Relaxed structures from a DFT study of an adlayer of CH3O on Al/Co-terminated CoAl(110)

They can include metastable forms and reference structures, such as a clean host or a free molecule. Learned potentials proposed many of the starting structures, and made any amorphous part.

A slab (Al32C12Co32H36O12), relaxed in rev-vdW-DF2 with the first 32 atoms held:
124
Lattice="9.8332 0 0 -3.2777 9.2708 0 0 0 25" pbc="T T F"
Al 0 0 6
Co 2.458 0 6
Al 4.917 0 6
Co 7.375 0 6
Co -0.819 2.318 6
Al 1.639 2.318 6
Co 4.097 2.318 6
Al 6.555 2.318 6
Al -1.639 4.635 6
Co 0.819 4.635 6
Al 3.278 4.635 6
Co 5.736 4.635 6
Co -2.458 6.953 6
Al 0 6.953 6
Co 2.458 6.953 6
Al 4.917 6.953 6
Co 0.819 1.159 8.007
Al 3.278 1.159 8.007
Co 5.736 1.159 8.007
Al 8.194 1.159 8.007
Al 0 3.477 8.007
Co 2.458 3.477 8.007
Al 4.917 3.477 8.007
Co 7.375 3.477 8.007
Co -0.819 5.794 8.007
Al 1.639 5.794 8.007
Co 4.097 5.794 8.007
Al 6.555 5.794 8.007
Al -1.639 8.112 8.007
Co 0.819 8.112 8.007
Al 3.278 8.112 8.007
Co 5.736 8.112 8.007
Al -1.618 4.66 9.912
Al 0.006 0.023 10.04
Co 2.467 0.025 10.016
Al 1.628 2.319 9.962
Co 4.069 2.312 10.009
Al 6.509 2.267 9.967
Co 0.816 4.627 10.05
Al 3.241 4.63 10.03
Co 5.729 4.637 9.984
Co -2.446 6.971 10.004
Al 0.049 6.991 10.022
Al 4.905 6.957 9.975
Al 1.641 9.258 10.011
Co -0.808 2.305 10.063
Co 2.462 6.95 10.097
Co 4.1 9.26 10.093
Co 7.295 3.562 11.683
Co -0.865 5.836 11.8
Co 5.357 1.27 11.941
Co 2.541 3.272 11.915
Co 3.962 5.905 11.91
Co 1.24 1.181 12.028
Al 4.858 3.568 12.036
Al 6.48 5.813 12.015
Al -1.662 8.095 12.03
Co 5.525 8.067 11.952
Co 0.639 8.418 12.019
Al 7.863 1.22 12.149
Al -0.056 3.562 12.147
O 9.377 0.484 12.929
O 8.319 2.849 13.237
Al 2.055 5.62 13.242
O 1.174 2.731 13.284
O 5.279 4.956 13.303
O 0.226 5.164 13.343
O 6.972 7.164 13.272
Al 3.553 7.916 13.325
O 6.654 0.549 13.559
O 1.694 7.557 13.566
Al 3.129 0.846 13.661
H 7.463 4.521 14.039
H 6.497 3.06 14.129
C 7.505 3.451 14.231
C 9.362 0.454 14.367
H -0.879 6.492 14.435
C -0.326 5.58 14.619
H 0.509 0.147 14.707
H 9.149 1.456 14.733
O 3.891 2.098 14.698
C 1.162 2.832 14.73
C 4.973 4.831 14.711
C 6.898 7.005 14.712
H 5.319 9.034 14.694
H 4.208 4.069 14.789
C 6.532 0.994 14.948
C 1.304 7.956 14.905
O 2.257 0.008 15.042
H 5.763 1.749 14.969
H 1.957 3.51 14.997
O 2.382 5.36 14.97
H 7.085 5.97 14.985
H 5.901 7.276 15.026
O 4.03 7.633 15.05
H 1.373 9.041 14.977
H 0.195 3.22 15.064
H -0.957 4.822 15.058
H 4.605 5.785 15.071
H -2.177 7.645 15.146
H 0.277 7.692 15.084
H 1.33 1.851 15.165
H 7.475 1.371 15.329
H 7.89 3.248 15.251
H 5.864 4.523 15.273
H 0.484 5.761 15.313
H 6.246 0.168 15.582
H 1.975 7.499 15.626
C 3.994 2.171 16.102
C 2.388 5.231 16.341
H 4.776 2.899 16.39
C 4.279 7.815 16.403
C -1.143 9.181 16.432
H 4.274 1.21 16.566
H 3.058 2.512 16.572
H 4.976 8.659 16.603
H 1.76 4.382 16.695
H 3.409 5.05 16.733
H -1.987 8.514 16.71
H 1.93 0.876 16.926
H 2 6.13 16.865
H 4.74 6.91 16.852
H -0.236 8.753 16.908
H 3.357 8.021 16.987

A slab (Al32C12Co32H36O12), relaxed in rev-vdW-DF2 with the first 32 atoms held:
124
Lattice="9.8332 0 0 -3.2777 9.2708 0 0 0 25" pbc="T T F"
Al 0 0 6
Co 2.458 0 6
Al 4.917 0 6
Co 7.375 0 6
Co -0.819 2.318 6
Al 1.639 2.318 6
Co 4.097 2.318 6
Al 6.555 2.318 6
Al -1.639 4.635 6
Co 0.819 4.635 6
Al 3.278 4.635 6
Co 5.736 4.635 6
Co -2.458 6.953 6
Al 0 6.953 6
Co 2.458 6.953 6
Al 4.917 6.953 6
Co 0.819 1.159 8.007
Al 3.278 1.159 8.007
Co 5.736 1.159 8.007
Al 8.194 1.159 8.007
Al 0 3.477 8.007
Co 2.458 3.477 8.007
Al 4.917 3.477 8.007
Co 7.375 3.477 8.007
Co -0.819 5.794 8.007
Al 1.639 5.794 8.007
Co 4.097 5.794 8.007
Al 6.555 5.794 8.007
Al -1.639 8.112 8.007
Co 0.819 8.112 8.007
Al 3.278 8.112 8.007
Co 5.736 8.112 8.007
Al 6.561 2.293 9.875
Al 0.001 6.922 9.914
Al 4.914 0.002 9.96
Al 1.618 2.302 10.022
Co 4.088 2.344 10.014
Co 5.708 4.631 10.014
Al -1.627 4.668 9.971
Co -2.443 6.983 10.013
Al 4.92 6.971 10.012
Co -0.837 9.246 10.006
Al 0.003 0.007 10.072
Co -0.803 2.313 10.059
Co 0.818 4.62 10.094
Al 3.242 4.658 10.066
Co 2.467 6.963 10.064
Co 4.125 9.26 10.086
Co 7.281 3.412 11.692
Co 0.583 8.143 11.737
Co 5.765 1.27 11.761
Co -0.928 6.006 11.856
Al 3.373 1.142 12.036
Co 2.382 3.452 12.028
Al 6.611 5.719 12.037
Co 4.089 5.859 12.009
Co 5.947 8.005 12.041
Co 1.002 0.967 12.064
Al 4.855 3.508 12.084
Al 3.063 8.22 12.121
Al -0.143 3.661 12.156
Al 8.502 0.875 12.902
O 0.981 2.63 13.246
O 8.293 2.705 13.224
Al 1.9 5.559 13.236
O 4.357 7.445 13.198
O 5.388 4.855 13.342
O 1.648 7.434 13.288
O 6.7 0.54 13.401
O 3.811 2.539 13.39
O 0.037 5.187 13.502
H 6.467 2.825 14.103
H 7.465 4.289 14.193
H -0.209 7.558 14.165
H 0.717 9.043 14.202
C 7.47 3.208 14.267
C 0.793 7.964 14.31
Al -2.482 8.731 14.269
H 5.191 1.236 14.59
C 4.3 7.505 14.637
C 6.113 0.692 14.713
C 0.838 2.776 14.679
H -1.468 5.941 14.743
O 9.185 0.545 14.766
C 3.616 2.598 14.83
C 5.36 4.893 14.79
C -0.518 5.41 14.838
H -0.215 2.78 14.925
H 4.383 8.532 14.933
H 1.289 3.716 14.975
O 2.32 5.395 14.975
H 5.168 7.015 15.039
H 3.372 7.055 14.98
H 3.038 1.721 15.113
H 3.118 3.53 15.077
H 4.357 5.154 15.112
H 6.112 5.613 15.102
H 1.3 1.936 15.184
H 5.617 3.924 15.211
H 2.618 9.002 15.168
H 7.837 2.914 15.263
O 7.108 7.27 15.285
H 1.18 7.7 15.305
O 2.032 0.165 15.38
H 6.781 1.23 15.385
H 4.571 2.581 15.356
H -0.641 4.472 15.377
H 0.164 6.018 15.425
C 9.008 0.73 16.172
H 8.506 1.681 16.406
C 2.275 5.437 16.361
H 3.672 0.335 16.625
C -0.616 9.143 16.586
H 5.13 9.183 16.61
H 0.155 0.747 16.667
C 6.974 7.028 16.656
H 1.715 4.576 16.788
H 3.296 5.404 16.8
H 1.794 6.359 16.753
H -0.482 8.059 16.762
H 5.943 6.689 16.907
H -2.17 6.219 16.981
H -2.657 7.905 17.29
H 2.103 0.276 17.459
